Relaxed structures from a DFT study of these cases:
- solid C8H12GeO8 (SMILES CC(=O)[O][Ge]([O]C(C)=O)([O]C(C)=O)[O]C(C)=O); molecular crystal, 2 formula units per primitive cell, hypothetical packing copied from the Si analogue
- gaseous C8H12GeO8 (SMILES CC(=O)[O][Ge]([O]C(C)=O)([O]C(C)=O)[O]C(C)=O); 2 formula units per primitive cell, hypothetical packing copied from the Si analogue

They can include metastable forms, forms that only their symmetry keeps from distorting, and reference structures, such as a clean host or a free molecule. Many lattices were held, and may come from another functional.

The crystal (C8H12GeO8), relaxed in rev-vdW-DF2 with the lattice free:
{"group": "P-42_1c", "cell": {"a": 7.336, "c": 11.144}, "sites": [["C", "8e", 0.0747, 0.7486, 0.3356], ["C", "8e", 0.1645, 0.686, 0.9331], ["Ge", "2a", 0, 0, 0], ["H", "8e", 0.063, 0.221, 0.368], ["H", "8e", 0.0722, 0.6626, 0.2549], ["H", "8e", 0.1225, 0.1417, 0.6903], ["O", "8e", 0.0823, 0.8392, 0.89], ["O", "8e", 0.1533, 0.6676, 0.541]]}

A free molecule (8 C, 1 Ge, 12 H and 8 O atoms), relaxed in rev-vdW-DF2:
29
pbc="F F F"
H -2.984 1.879 -3.239
H -3.511 2.068 -1.524
H -3.648 0.49 -2.314
H 0.88 -2.327 4.092
H -0.548 -2.931 3.168
H -0.663 -1.406 4.06
H 0.708 -3.477 -3.215
H 1.579 -1.942 -3.555
H 2.173 -3.007 -2.271
H 1.395 3.924 2.363
H 2.731 2.858 1.809
H 1.886 3.87 0.627
O -0.632 1.098 -2.466
O 1.625 -0.887 2.064
O -0.806 -2.107 -1.612
O -0.187 1.896 2.014
O -1.641 0.565 -0.524
O -0.524 -1.025 1.401
O 1.069 -0.967 -1.1
O 1.096 1.427 0.223
C -1.656 1.027 -1.799
C 0.484 -1.276 2.274
C 0.39 -1.916 -1.792
C 0.782 2.165 1.317
C -3.035 1.402 -2.256
C 0.02 -2.043 3.477
C 1.263 -2.645 -2.769
C 1.752 3.286 1.548
Ge 0 0 0

A free molecule (8 C, 1 Ge, 12 H and 8 O atoms), relaxed in rev-vdW-DF2:
29
pbc="F F F"
H -2.425 1.99 3.397
H -2.104 3.048 1.97
H -0.772 2.598 3.053
H -1.011 -3.025 -3.442
H -2.454 -1.957 -3.334
H -2.236 -3.245 -2.139
H 1.372 3.021 -3.318
H 2.451 3.243 -1.892
H 2.796 1.953 -3.056
H 1.882 -3.045 2.186
H 2.05 -1.986 3.638
H 0.442 -2.595 3.121
O -1.717 -0.126 2.088
O 0.29 -1.366 -1.952
O -0.08 1.364 -1.974
O 1.485 0.128 2.258
O -0.716 1.336 0.661
O -1.599 -0.889 -0.973
O 1.693 0.888 -0.799
O 0.642 -1.335 0.736
C -1.407 1.016 1.786
C -0.961 -1.569 -1.88
C 1.156 1.566 -1.769
C 1.208 -1.014 1.927
C -1.712 2.241 2.605
C -1.7 -2.515 -2.761
C 1.984 2.512 -2.567
C 1.425 -2.238 2.775
Ge 0.018 0 -0.346
